Relaxed structures from a DFT study of an adlayer of atomic Br on Al-terminated γ-TiAl(110)

They can include metastable forms and reference structures, such as a clean host or a free molecule. Learned potentials proposed many of the starting structures, and made any amorphous part.

A slab (Al48Br12Ti36), relaxed in rev-vdW-DF2 with the first 48 atoms held:
96
Lattice="12.1905 0 0 -4.0635 11.2331 0 0 0 25" pbc="T T F"
Al 0 1.404 6
Al 4.064 1.404 6
Al 8.127 1.404 6
Al 0 4.212 6
Al 4.064 4.212 6
Al 8.127 4.212 6
Al 0 7.021 6
Al 4.064 7.021 6
Al 8.127 7.021 6
Al 0 9.829 6
Al 4.064 9.829 6
Al 8.127 9.829 6
Ti 2.032 0 7.404
Ti 6.095 0 7.404
Ti 10.159 0 7.404
Ti 2.032 2.808 7.404
Ti 6.095 2.808 7.404
Ti 10.159 2.808 7.404
Ti -2.032 5.617 7.404
Ti 2.032 5.617 7.404
Ti 6.095 5.617 7.404
Ti -2.032 8.425 7.404
Ti 2.032 8.425 7.404
Ti 6.095 8.425 7.404
Al 0 1.404 8.808
Al 4.064 1.404 8.808
Al 8.127 1.404 8.808
Al 0 4.212 8.808
Al 4.064 4.212 8.808
Al 8.127 4.212 8.808
Al 0 7.021 8.808
Al 4.064 7.021 8.808
Al 8.127 7.021 8.808
Al 0 9.829 8.808
Al 4.064 9.829 8.808
Al 8.127 9.829 8.808
Ti 2.032 0 10.212
Ti 6.095 0 10.212
Ti 10.159 0 10.212
Ti 2.032 2.808 10.212
Ti 6.095 2.808 10.212
Ti 10.159 2.808 10.212
Ti -2.032 5.617 10.212
Ti 2.032 5.617 10.212
Ti 6.095 5.617 10.212
Ti -2.032 8.425 10.212
Ti 2.032 8.425 10.212
Ti 6.095 8.425 10.212
Al 4.057 1.43 11.644
Al 8.133 1.363 11.605
Al 8.127 4.186 11.584
Al -0.028 7.013 11.593
Al 4.073 7.026 11.643
Al 8.119 7.069 11.595
Al -0.001 9.811 11.589
Al 0.014 1.407 11.701
Al -0.013 4.168 11.672
Al 4.062 4.226 11.697
Al 4.081 9.809 11.668
Al 8.142 9.884 11.653
Ti 10.047 5.623 12.917
Ti 10.153 0.037 13.027
Ti 6.164 2.803 12.986
Ti 1.95 5.628 12.999
Ti 6.172 5.627 12.992
Ti 1.969 8.37 12.978
Ti -2.067 8.463 13.014
Ti 6.168 8.476 12.98
Ti 1.991 11.149 12.996
Ti -1.947 11.225 13.017
Ti 2.038 2.804 13.094
Ti 10.097 2.756 13.093
Al 7.979 1.346 14.406
Al 4.449 1.423 14.429
Al 4.239 6.862 14.353
Al -0.131 7.064 14.366
Al -0.013 9.766 14.404
Al 8.137 4.185 14.469
Al 8.226 6.972 14.509
Al -0.468 4.326 14.591
Al 5.156 4.204 15.027
Br 2.062 4.436 15.24
Al -2.975 9.426 15.22
Br 6.385 9.937 15.158
Br 2.046 1.241 15.303
Al 2.559 10.033 15.437
Al 10.306 2.306 15.725
Br 3.59 7.979 16.475
Br -0.59 6.023 16.592
Br 7.339 6.885 16.715
Br 7.764 0.441 16.854
Br 8.706 3.783 16.912
Br 0.556 9.934 16.9
Br 4.848 3.791 17.286
Br 11.483 1.533 17.532
Br -2.838 9.715 17.486

A slab (Al48Br12Ti36), relaxed in rev-vdW-DF2 with the first 48 atoms held:
96
Lattice="12.1905 0 0 -4.0635 11.2331 0 0 0 25" pbc="T T F"
Al 0 1.404 6
Al 4.064 1.404 6
Al 8.127 1.404 6
Al 0 4.212 6
Al 4.064 4.212 6
Al 8.127 4.212 6
Al 0 7.021 6
Al 4.064 7.021 6
Al 8.127 7.021 6
Al 0 9.829 6
Al 4.064 9.829 6
Al 8.127 9.829 6
Ti 2.032 0 7.404
Ti 6.095 0 7.404
Ti 10.159 0 7.404
Ti 2.032 2.808 7.404
Ti 6.095 2.808 7.404
Ti 10.159 2.808 7.404
Ti -2.032 5.617 7.404
Ti 2.032 5.617 7.404
Ti 6.095 5.617 7.404
Ti -2.032 8.425 7.404
Ti 2.032 8.425 7.404
Ti 6.095 8.425 7.404
Al 0 1.404 8.808
Al 4.064 1.404 8.808
Al 8.127 1.404 8.808
Al 0 4.212 8.808
Al 4.064 4.212 8.808
Al 8.127 4.212 8.808
Al 0 7.021 8.808
Al 4.064 7.021 8.808
Al 8.127 7.021 8.808
Al 0 9.829 8.808
Al 4.064 9.829 8.808
Al 8.127 9.829 8.808
Ti 2.032 0 10.212
Ti 6.095 0 10.212
Ti 10.159 0 10.212
Ti 2.032 2.808 10.212
Ti 6.095 2.808 10.212
Ti 10.159 2.808 10.212
Ti -2.032 5.617 10.212
Ti 2.032 5.617 10.212
Ti 6.095 5.617 10.212
Ti -2.032 8.425 10.212
Ti 2.032 8.425 10.212
Ti 6.095 8.425 10.212
Al 4.068 1.422 11.605
Al 8.113 1.382 11.593
Al 8.101 4.236 11.591
Al -0.01 6.982 11.577
Al 4.07 7.046 11.644
Al 0.01 9.843 11.571
Al 0.011 1.407 11.701
Al 0.015 4.153 11.651
Al 4.044 4.245 11.658
Al 8.123 7.062 11.681
Al 4.084 9.808 11.697
Al 8.15 9.868 11.69
Ti 6.098 2.846 12.915
Ti 10.156 5.547 12.879
Ti 1.977 11.172 12.948
Ti 2.176 0.037 13.034
Ti 10.131 0.087 12.972
Ti 1.97 5.598 12.977
Ti 1.916 8.385 13.006
Ti -1.948 8.499 12.972
Ti 2.065 2.771 13.106
Ti 10.073 2.807 13.076
Ti 6.036 5.726 13.132
Ti 6.158 8.484 13.159
Al 7.999 1.447 14.342
Al 8.012 4.189 14.355
Al -0.11 6.981 14.361
Al 3.814 7.062 14.386
Al 4.45 1.397 14.473
Al 8.799 6.958 14.489
Al -0.018 9.807 14.452
Al 4.454 4.155 14.611
Al -2.928 9.541 15.109
Br 1.975 4.345 15.233
Br 6.466 10.133 15.202
Br 1.379 1.13 15.304
Al 10.963 1.775 15.282
Al 10.532 4.504 15.294
Br 6.61 6.922 15.513
Al 2.5 9.389 15.464
Br 7.627 0.183 16.497
Br 4.584 2.563 16.72
Br -0.49 6.089 16.789
Br 8.49 4.256 16.853
Br 3.564 7.632 16.906
Br 0.506 9.707 16.958
Br -3.061 9.319 17.407
Br 10.954 1.59 17.598

A slab (Al48Br12Ti36), relaxed in rev-vdW-DF2 with the first 48 atoms held:
96
Lattice="12.1905 0 0 -4.0635 11.2331 0 0 0 25" pbc="T T F"
Al 0 1.404 6
Al 4.064 1.404 6
Al 8.127 1.404 6
Al 0 4.212 6
Al 4.064 4.212 6
Al 8.127 4.212 6
Al 0 7.021 6
Al 4.064 7.021 6
Al 8.127 7.021 6
Al 0 9.829 6
Al 4.064 9.829 6
Al 8.127 9.829 6
Ti 2.032 0 7.404
Ti 6.095 0 7.404
Ti 10.159 0 7.404
Ti 2.032 2.808 7.404
Ti 6.095 2.808 7.404
Ti 10.159 2.808 7.404
Ti -2.032 5.617 7.404
Ti 2.032 5.617 7.404
Ti 6.095 5.617 7.404
Ti -2.032 8.425 7.404
Ti 2.032 8.425 7.404
Ti 6.095 8.425 7.404
Al 0 1.404 8.808
Al 4.064 1.404 8.808
Al 8.127 1.404 8.808
Al 0 4.212 8.808
Al 4.064 4.212 8.808
Al 8.127 4.212 8.808
Al 0 7.021 8.808
Al 4.064 7.021 8.808
Al 8.127 7.021 8.808
Al 0 9.829 8.808
Al 4.064 9.829 8.808
Al 8.127 9.829 8.808
Ti 2.032 0 10.212
Ti 6.095 0 10.212
Ti 10.159 0 10.212
Ti 2.032 2.808 10.212
Ti 6.095 2.808 10.212
Ti 10.159 2.808 10.212
Ti -2.032 5.617 10.212
Ti 2.032 5.617 10.212
Ti 6.095 5.617 10.212
Ti -2.032 8.425 10.212
Ti 2.032 8.425 10.212
Ti 6.095 8.425 10.212
Al 4.076 1.423 11.617
Al 8.129 1.371 11.606
Al 8.105 4.224 11.576
Al -0.025 7 11.605
Al 4.075 7.035 11.599
Al 8.12 7.067 11.631
Al 0.011 9.796 11.597
Al 8.122 9.856 11.638
Al 0.004 1.441 11.719
Al -0.014 4.2 11.714
Al 4.08 4.231 11.651
Al 4.06 9.816 11.656
Ti 6.147 2.79 12.909
Ti 2.053 5.625 12.937
Ti 10.037 5.635 12.927
Ti 6.102 8.439 12.95
Ti 2.181 0.027 12.971
Ti 10.124 0.043 13.042
Ti 2.004 8.39 13
Ti 1.985 11.185 13.011
Ti 2.135 2.842 13.098
Ti 10.03 2.866 13.111
Ti 6.148 5.662 13.056
Ti -2.042 8.455 13.094
Al -0.036 6.984 14.296
Al 4.145 6.959 14.311
Al 8.264 10.138 14.303
Al 7.997 1.382 14.434
Al -0.035 9.772 14.385
Al 7.955 4.201 14.466
Al 4.666 1.435 14.665
Al 4.745 4.208 14.73
Al 11.131 1.521 15.089
Br 2.192 4.478 15.214
Br 5.883 9.671 15.191
Br 2.168 1.255 15.27
Al 10.616 4.235 15.325
Al 6.907 6.647 15.309
Al 2.395 10.233 15.474
Br 9.044 8.17 15.687
Br 3.168 7.978 16.393
Br -0.412 5.981 16.653
Br 7.728 0.493 16.926
Br 4.929 2.899 16.854
Br 0.303 9.984 16.936
Br 8.769 4.077 16.972
Br 11.52 1.146 17.357
Br 6.31 6.71 17.547

A slab (Al48Br12Ti36), relaxed in rev-vdW-DF2 with the first 48 atoms held:
96
Lattice="12.1905 0 0 -4.0635 11.2331 0 0 0 25" pbc="T T F"
Al 0 1.404 6
Al 4.064 1.404 6
Al 8.127 1.404 6
Al 0 4.212 6
Al 4.064 4.212 6
Al 8.127 4.212 6
Al 0 7.021 6
Al 4.064 7.021 6
Al 8.127 7.021 6
Al 0 9.829 6
Al 4.064 9.829 6
Al 8.127 9.829 6
Ti 2.032 0 7.404
Ti 6.095 0 7.404
Ti 10.159 0 7.404
Ti 2.032 2.808 7.404
Ti 6.095 2.808 7.404
Ti 10.159 2.808 7.404
Ti -2.032 5.617 7.404
Ti 2.032 5.617 7.404
Ti 6.095 5.617 7.404
Ti -2.032 8.425 7.404
Ti 2.032 8.425 7.404
Ti 6.095 8.425 7.404
Al 0 1.404 8.808
Al 4.064 1.404 8.808
Al 8.127 1.404 8.808
Al 0 4.212 8.808
Al 4.064 4.212 8.808
Al 8.127 4.212 8.808
Al 0 7.021 8.808
Al 4.064 7.021 8.808
Al 8.127 7.021 8.808
Al 0 9.829 8.808
Al 4.064 9.829 8.808
Al 8.127 9.829 8.808
Ti 2.032 0 10.212
Ti 6.095 0 10.212
Ti 10.159 0 10.212
Ti 2.032 2.808 10.212
Ti 6.095 2.808 10.212
Ti 10.159 2.808 10.212
Ti -2.032 5.617 10.212
Ti 2.032 5.617 10.212
Ti 6.095 5.617 10.212
Ti -2.032 8.425 10.212
Ti 2.032 8.425 10.212
Ti 6.095 8.425 10.212
Al 8.135 1.403 11.61
Al 8.146 4.222 11.585
Al -0.009 7.039 11.631
Al 4.072 6.977 11.576
Al 8.107 7.043 11.565
Al 4.074 9.838 11.598
Al 0.004 1.418 11.695
Al 4.083 1.397 11.734
Al -0.014 4.213 11.684
Al 4.06 4.179 11.673
Al 0.001 9.848 11.704
Al 8.1 9.87 11.655
Ti 6.151 5.571 12.923
Ti 2.034 5.669 12.932
Ti 10.105 2.818 13.048
Ti 10.091 5.697 12.969
Ti 2.113 8.431 13.003
Ti 6.045 8.408 12.952
Ti -2.121 8.468 12.951
Ti 2 0.007 13.062
Ti 10.117 0.011 13.087
Ti 2.032 2.803 13.057
Ti 6.224 2.827 13.078
Ti 2.137 11.226 13.096
Al 7.988 7.048 14.244
Al 4.129 7.025 14.318
Al 0.088 7.302 14.344
Al 8.275 4.282 14.416
Al 4.142 9.783 14.443
Al 8.091 1.425 14.499
Al 5.014 1.322 14.99
Al -0.748 4.043 14.977
Br 1.811 4.473 15.135
Al 7.133 9.727 15.054
Br 2.48 1.386 15.234
Br -2.329 9.569 15.169
Al 10.721 1.305 15.343
Al 1.417 9.737 15.358
Al 5.787 4.062 15.523
Br -0.848 6.166 16.399
Br 4.525 5.926 16.559
Br 3.482 9.263 16.798
Br 8.712 1.276 16.916
Br 7.87 4.776 16.863
Br -0.279 2.541 17.114
Br 5.142 2.358 17.263
Br 7.134 9.247 17.34
Br 0.14 9.913 17.343

A slab (Al48Br13Ti36), relaxed in rev-vdW-DF2 with the first 48 atoms held:
97
Lattice="12.1905 0 0 -4.0635 11.2331 0 0 0 25" pbc="T T F"
Al 0 1.404 6
Al 4.064 1.404 6
Al 8.127 1.404 6
Al 0 4.212 6
Al 4.064 4.212 6
Al 8.127 4.212 6
Al 0 7.021 6
Al 4.064 7.021 6
Al 8.127 7.021 6
Al 0 9.829 6
Al 4.064 9.829 6
Al 8.127 9.829 6
Ti 2.032 0 7.404
Ti 6.095 0 7.404
Ti 10.159 0 7.404
Ti 2.032 2.808 7.404
Ti 6.095 2.808 7.404
Ti 10.159 2.808 7.404
Ti -2.032 5.617 7.404
Ti 2.032 5.617 7.404
Ti 6.095 5.617 7.404
Ti -2.032 8.425 7.404
Ti 2.032 8.425 7.404
Ti 6.095 8.425 7.404
Al 0 1.404 8.808
Al 4.064 1.404 8.808
Al 8.127 1.404 8.808
Al 0 4.212 8.808
Al 4.064 4.212 8.808
Al 8.127 4.212 8.808
Al 0 7.021 8.808
Al 4.064 7.021 8.808
Al 8.127 7.021 8.808
Al 0 9.829 8.808
Al 4.064 9.829 8.808
Al 8.127 9.829 8.808
Ti 2.032 0 10.212
Ti 6.095 0 10.212
Ti 10.159 0 10.212
Ti 2.032 2.808 10.212
Ti 6.095 2.808 10.212
Ti 10.159 2.808 10.212
Ti -2.032 5.617 10.212
Ti 2.032 5.617 10.212
Ti 6.095 5.617 10.212
Ti -2.032 8.425 10.212
Ti 2.032 8.425 10.212
Ti 6.095 8.425 10.212
Al 4.072 1.427 11.572
Al 4.06 4.207 11.58
Al 4.062 7.03 11.558
Al -0.025 9.8 11.624
Al 4.054 9.866 11.569
Al 0.051 1.391 11.687
Al 8.141 1.422 11.664
Al -0.005 4.196 11.728
Al 8.129 4.182 11.687
Al -0.047 6.976 11.716
Al 8.128 7.046 11.702
Al 8.133 9.845 11.696
Ti 6.009 5.626 12.912
Ti 2.065 8.414 12.864
Ti 2.188 0.075 12.985
Ti 6.071 0.055 12.972
Ti 10.225 2.692 13.02
Ti 6.025 2.803 13.032
Ti 2.129 5.621 13.04
Ti 5.995 8.485 13.043
Ti 6.041 11.18 13.001
Ti 2.149 2.838 13.108
Ti 10.074 5.533 13.102
Ti -2.063 8.478 13.058
Al 3.841 9.915 14.311
Al 4.139 1.442 14.448
Al 4.029 7.079 14.382
Al 4.189 4.272 14.455
Al 0.483 9.849 14.533
Al 7.45 6.951 14.692
Al 7.233 4.181 14.875
Al 0.974 7.034 14.905
Br 10.942 0.96 15.148
Al 1.234 1.661 15.243
Br 9.744 3.898 15.209
Br -2.177 7.029 15.239
Br -2.285 10.124 15.196
Al 6.843 1.336 15.271
Al 1.559 4.383 15.388
Al 6.17 9.137 15.648
Br 4.727 1.056 16.819
Br 4.171 8.065 16.794
Br 0.587 8.659 16.754
Br 3.667 4.436 16.878
Br 7.196 5.609 16.915
Br 8.194 1.201 17.185
Br 0.177 5.106 17.183
Br 1.252 1.522 17.555
Br 7.309 9.602 17.593

A slab (Al48Br13Ti36), relaxed in rev-vdW-DF2 with the first 48 atoms held:
97
Lattice="12.1905 0 0 -4.0635 11.2331 0 0 0 25" pbc="T T F"
Al 0 1.404 6
Al 4.064 1.404 6
Al 8.127 1.404 6
Al 0 4.212 6
Al 4.064 4.212 6
Al 8.127 4.212 6
Al 0 7.021 6
Al 4.064 7.021 6
Al 8.127 7.021 6
Al 0 9.829 6
Al 4.064 9.829 6
Al 8.127 9.829 6
Ti 2.032 0 7.404
Ti 6.095 0 7.404
Ti 10.159 0 7.404
Ti 2.032 2.808 7.404
Ti 6.095 2.808 7.404
Ti 10.159 2.808 7.404
Ti -2.032 5.617 7.404
Ti 2.032 5.617 7.404
Ti 6.095 5.617 7.404
Ti -2.032 8.425 7.404
Ti 2.032 8.425 7.404
Ti 6.095 8.425 7.404
Al 0 1.404 8.808
Al 4.064 1.404 8.808
Al 8.127 1.404 8.808
Al 0 4.212 8.808
Al 4.064 4.212 8.808
Al 8.127 4.212 8.808
Al 0 7.021 8.808
Al 4.064 7.021 8.808
Al 8.127 7.021 8.808
Al 0 9.829 8.808
Al 4.064 9.829 8.808
Al 8.127 9.829 8.808
Ti 2.032 0 10.212
Ti 6.095 0 10.212
Ti 10.159 0 10.212
Ti 2.032 2.808 10.212
Ti 6.095 2.808 10.212
Ti 10.159 2.808 10.212
Ti -2.032 5.617 10.212
Ti 2.032 5.617 10.212
Ti 6.095 5.617 10.212
Ti -2.032 8.425 10.212
Ti 2.032 8.425 10.212
Ti 6.095 8.425 10.212
Al 0.018 1.375 11.571
Al 4.067 1.372 11.607
Al 0.017 4.231 11.627
Al 4.029 4.22 11.591
Al 4.041 7.033 11.616
Al 8.156 9.773 11.625
Al 4.051 9.864 11.6
Al 8.151 1.451 11.675
Al 8.12 4.205 11.7
Al 0 7.027 11.686
Al 8.111 6.977 11.691
Al 0.018 9.797 11.691
Ti 10.21 0.001 12.918
Ti 1.96 2.776 12.926
Ti -2.049 11.151 12.945
Ti 10.281 2.776 13.005
Ti 6.002 2.86 12.984
Ti 10.184 5.541 12.981
Ti 6.046 8.452 12.956
Ti 6.132 0.069 13.086
Ti 5.967 5.6 13.059
Ti 2.036 5.667 13.081
Ti -2.052 8.296 13.072
Ti 2.091 8.459 13.11
Al 3.865 1.367 14.329
Al 4.102 9.799 14.35
Al 0.128 1.376 14.396
Al 3.938 4.201 14.391
Al 4.15 7.044 14.491
Al 7.397 7.083 14.76
Al 9.1 1.074 14.945
Al 0.901 4.162 14.982
Al 0.901 9.865 15.129
Br 6.691 1.654 15.212
Br -2.302 6.71 15.21
Br -1.825 9.87 15.162
Al 6.935 9.941 15.197
Al 6.726 4.522 15.261
Br 9.609 3.496 15.444
Al 1.448 7.005 15.407
Br 3.714 2.723 16.46
Br -0.105 0.495 16.72
Br 3.655 6.889 16.896
Br 4.652 10.739 16.869
Br 7.289 8.21 16.994
Br 0.423 3.898 17.234
Br 0.154 7.377 17.315
Br 0.954 10.738 17.3
Br 6.834 4.441 17.561

A slab (Al48Br13Ti36), relaxed in rev-vdW-DF2 with the first 48 atoms held:
97
Lattice="12.1905 0 0 -4.0635 11.2331 0 0 0 25" pbc="T T F"
Al 0 1.404 6
Al 4.064 1.404 6
Al 8.127 1.404 6
Al 0 4.212 6
Al 4.064 4.212 6
Al 8.127 4.212 6
Al 0 7.021 6
Al 4.064 7.021 6
Al 8.127 7.021 6
Al 0 9.829 6
Al 4.064 9.829 6
Al 8.127 9.829 6
Ti 2.032 0 7.404
Ti 6.095 0 7.404
Ti 10.159 0 7.404
Ti 2.032 2.808 7.404
Ti 6.095 2.808 7.404
Ti 10.159 2.808 7.404
Ti -2.032 5.617 7.404
Ti 2.032 5.617 7.404
Ti 6.095 5.617 7.404
Ti -2.032 8.425 7.404
Ti 2.032 8.425 7.404
Ti 6.095 8.425 7.404
Al 0 1.404 8.808
Al 4.064 1.404 8.808
Al 8.127 1.404 8.808
Al 0 4.212 8.808
Al 4.064 4.212 8.808
Al 8.127 4.212 8.808
Al 0 7.021 8.808
Al 4.064 7.021 8.808
Al 8.127 7.021 8.808
Al 0 9.829 8.808
Al 4.064 9.829 8.808
Al 8.127 9.829 8.808
Ti 2.032 0 10.212
Ti 6.095 0 10.212
Ti 10.159 0 10.212
Ti 2.032 2.808 10.212
Ti 6.095 2.808 10.212
Ti 10.159 2.808 10.212
Ti -2.032 5.617 10.212
Ti 2.032 5.617 10.212
Ti 6.095 5.617 10.212
Ti -2.032 8.425 10.212
Ti 2.032 8.425 10.212
Ti 6.095 8.425 10.212
Al 0.003 1.422 11.602
Al 8.082 1.411 11.587
Al 4.06 4.166 11.595
Al 8.125 4.238 11.639
Al 4.068 7.02 11.578
Al 4.054 9.83 11.582
Al 4.074 1.368 11.66
Al -0.012 4.232 11.686
Al -0.001 7.048 11.72
Al 8.147 7.034 11.684
Al 0.002 9.816 11.694
Al 8.138 9.851 11.661
Ti 10.078 0.041 12.935
Ti 2.032 0.049 12.983
Ti 6.085 2.757 12.984
Ti 10.077 2.846 12.973
Ti 2.07 5.632 12.958
Ti 6.095 5.575 12.951
Ti 6.068 8.458 12.955
Ti 2.071 11.145 13.021
Ti 2.089 2.766 13.092
Ti -2.035 5.661 13.089
Ti 2.157 8.444 13.116
Ti -2.048 8.483 13.081
Al 8.27 1.389 14.315
Al -0.044 1.464 14.302
Al 4.089 4.213 14.374
Al 4.135 7.016 14.381
Al 4.236 9.822 14.445
Al 0.468 4.249 14.605
Al 0.887 6.901 14.911
Al 7.188 7.028 14.852
Al 7.371 9.781 14.868
Al 7.22 4.263 14.957
Br 5.922 1.266 15.193
Br 10.114 4.024 15.215
Br -2.229 10.164 15.207
Br -1.655 7.123 15.288
Al 2.434 2.483 15.745
Al 1.805 9.284 15.788
Br 11.349 0.473 16.536
Br 4.379 5.693 16.493
Br 7.502 7.973 17.036
Br 3.997 9.802 16.95
Br 0.669 3.71 17.062
Br 7.45 3.782 17.231
Br 1.323 7.074 17.269
Br 0.393 10.304 17.31
Br 3.7 2.287 17.669

A slab (Al48Br13Ti36), relaxed in rev-vdW-DF2 with the first 48 atoms held:
97
Lattice="12.1905 0 0 -4.0635 11.2331 0 0 0 25" pbc="T T F"
Al 0 1.404 6
Al 4.064 1.404 6
Al 8.127 1.404 6
Al 0 4.212 6
Al 4.064 4.212 6
Al 8.127 4.212 6
Al 0 7.021 6
Al 4.064 7.021 6
Al 8.127 7.021 6
Al 0 9.829 6
Al 4.064 9.829 6
Al 8.127 9.829 6
Ti 2.032 0 7.404
Ti 6.095 0 7.404
Ti 10.159 0 7.404
Ti 2.032 2.808 7.404
Ti 6.095 2.808 7.404
Ti 10.159 2.808 7.404
Ti -2.032 5.617 7.404
Ti 2.032 5.617 7.404
Ti 6.095 5.617 7.404
Ti -2.032 8.425 7.404
Ti 2.032 8.425 7.404
Ti 6.095 8.425 7.404
Al 0 1.404 8.808
Al 4.064 1.404 8.808
Al 8.127 1.404 8.808
Al 0 4.212 8.808
Al 4.064 4.212 8.808
Al 8.127 4.212 8.808
Al 0 7.021 8.808
Al 4.064 7.021 8.808
Al 8.127 7.021 8.808
Al 0 9.829 8.808
Al 4.064 9.829 8.808
Al 8.127 9.829 8.808
Ti 2.032 0 10.212
Ti 6.095 0 10.212
Ti 10.159 0 10.212
Ti 2.032 2.808 10.212
Ti 6.095 2.808 10.212
Ti 10.159 2.808 10.212
Ti -2.032 5.617 10.212
Ti 2.032 5.617 10.212
Ti 6.095 5.617 10.212
Ti -2.032 8.425 10.212
Ti 2.032 8.425 10.212
Ti 6.095 8.425 10.212
Al 4.13 1.409 11.532
Al 8.089 1.381 11.568
Al -0.013 4.187 11.594
Al 4.082 4.231 11.575
Al 8.107 4.256 11.62
Al 4.034 7.005 11.61
Al 8.139 7.055 11.635
Al 0.045 9.763 11.586
Al 4.033 9.798 11.6
Al -0.006 6.981 11.662
Al 8.118 9.852 11.654
Al -0.035 1.409 11.779
Ti 2.305 0.029 12.883
Ti 6.093 2.802 12.976
Ti 6.026 5.632 12.969
Ti 10.152 5.589 13.006
Ti 2.064 8.369 12.997
Ti 6.024 8.428 12.981
Ti 2.059 11.216 12.98
Ti 2.361 2.744 13.078
Ti 9.834 2.744 13.128
Ti 2.01 5.455 13.085
Ti -2.038 8.502 13.171
Ti 5.821 11.188 13.154
Al -0.093 3.581 14.05
Al 8.179 10.348 14.192
Al 8.009 6.985 14.38
Al 0.141 9.823 14.367
Al 3.925 6.994 14.527
Al 0.092 7.107 14.512
Al 7.872 1.324 14.604
Al 4.397 4.199 14.562
Al 4.754 1.375 14.924
Al 7.353 4.053 15.008
Br 1.73 1.165 15.107
Al 3.118 9.794 15.066
Al 10.908 1.34 15.189
Br 10.006 4.521 15.34
Br 5.818 9.442 15.305
Br 1.566 4.432 15.542
Br -2.977 8.899 15.877
Br 7.347 5.982 16.625
Br 0.085 10.794 16.659
Br 4.389 3.107 16.815
Br 7.761 2.375 16.884
Br 3.877 6.653 16.863
Br -0.123 7.056 16.856
Br 3.336 10.1 17.375
Br 11.252 1.318 17.467

A slab (Al48Br14Ti36), relaxed in rev-vdW-DF2 with the first 48 atoms held:
98
Lattice="12.1905 0 0 -4.0635 11.2331 0 0 0 25" pbc="T T F"
Al 0 1.404 6
Al 4.064 1.404 6
Al 8.127 1.404 6
Al 0 4.212 6
Al 4.064 4.212 6
Al 8.127 4.212 6
Al 0 7.021 6
Al 4.064 7.021 6
Al 8.127 7.021 6
Al 0 9.829 6
Al 4.064 9.829 6
Al 8.127 9.829 6
Ti 2.032 0 7.404
Ti 6.095 0 7.404
Ti 10.159 0 7.404
Ti 2.032 2.808 7.404
Ti 6.095 2.808 7.404
Ti 10.159 2.808 7.404
Ti -2.032 5.617 7.404
Ti 2.032 5.617 7.404
Ti 6.095 5.617 7.404
Ti -2.032 8.425 7.404
Ti 2.032 8.425 7.404
Ti 6.095 8.425 7.404
Al 0 1.404 8.808
Al 4.064 1.404 8.808
Al 8.127 1.404 8.808
Al 0 4.212 8.808
Al 4.064 4.212 8.808
Al 8.127 4.212 8.808
Al 0 7.021 8.808
Al 4.064 7.021 8.808
Al 8.127 7.021 8.808
Al 0 9.829 8.808
Al 4.064 9.829 8.808
Al 8.127 9.829 8.808
Ti 2.032 0 10.212
Ti 6.095 0 10.212
Ti 10.159 0 10.212
Ti 2.032 2.808 10.212
Ti 6.095 2.808 10.212
Ti 10.159 2.808 10.212
Ti -2.032 5.617 10.212
Ti 2.032 5.617 10.212
Ti 6.095 5.617 10.212
Ti -2.032 8.425 10.212
Ti 2.032 8.425 10.212
Ti 6.095 8.425 10.212
Al 8.111 7.031 11.466
Al 4.056 1.395 11.649
Al 8.119 1.389 11.613
Al 0.005 4.197 11.58
Al 0.002 6.971 11.627
Al 4.104 7.021 11.638
Al 0.022 9.812 11.559
Al 4.059 9.828 11.582
Al 8.126 9.876 11.622
Al -0.007 1.426 11.678
Al 4.089 4.205 11.66
Al 8.081 4.229 11.678
Ti -2.017 11.187 12.915
Ti -1.995 8.415 12.967
Ti 2.002 8.374 13.006
Ti 1.978 11.195 13.036
Ti 10.171 0.062 13.066
Ti 6.099 2.668 13.053
Ti 2.079 2.806 13.077
Ti 10.105 2.838 13.087
Ti 2.109 5.604 13.052
Ti 10.038 5.631 13.098
Ti 6.176 8.515 13.122
Ti 6.139 5.749 13.201
Al -0.061 4.26 14.138
Al -0.13 9.773 14.196
Al 4.116 9.838 14.153
Al 4.389 4.129 14.344
Br 8.281 7.233 14.313
Al 8.119 1.341 14.44
Al 4.096 7.111 14.427
Al -0.044 6.995 14.464
Al 7.603 4.071 14.561
Al 11.383 1.734 15.099
Br 1.741 1.181 15.152
Al -2.717 9.689 15.259
Br 6.872 9.993 15.35
Br 1.993 9.668 15.512
Br 2.266 4.401 15.565
Br 9.659 4.527 15.647
Al 5.663 1.95 15.66
Al 6.005 5.941 16.135
Br 0.032 6.805 16.821
Br 7.89 1.262 16.895
Br 4 7.229 16.941
Br 4.322 0.769 17.176
Br 11.444 1.874 17.41
Br 5.474 3.941 17.418
Br -2.366 9.643 17.504
Br 7.55 6.879 17.582
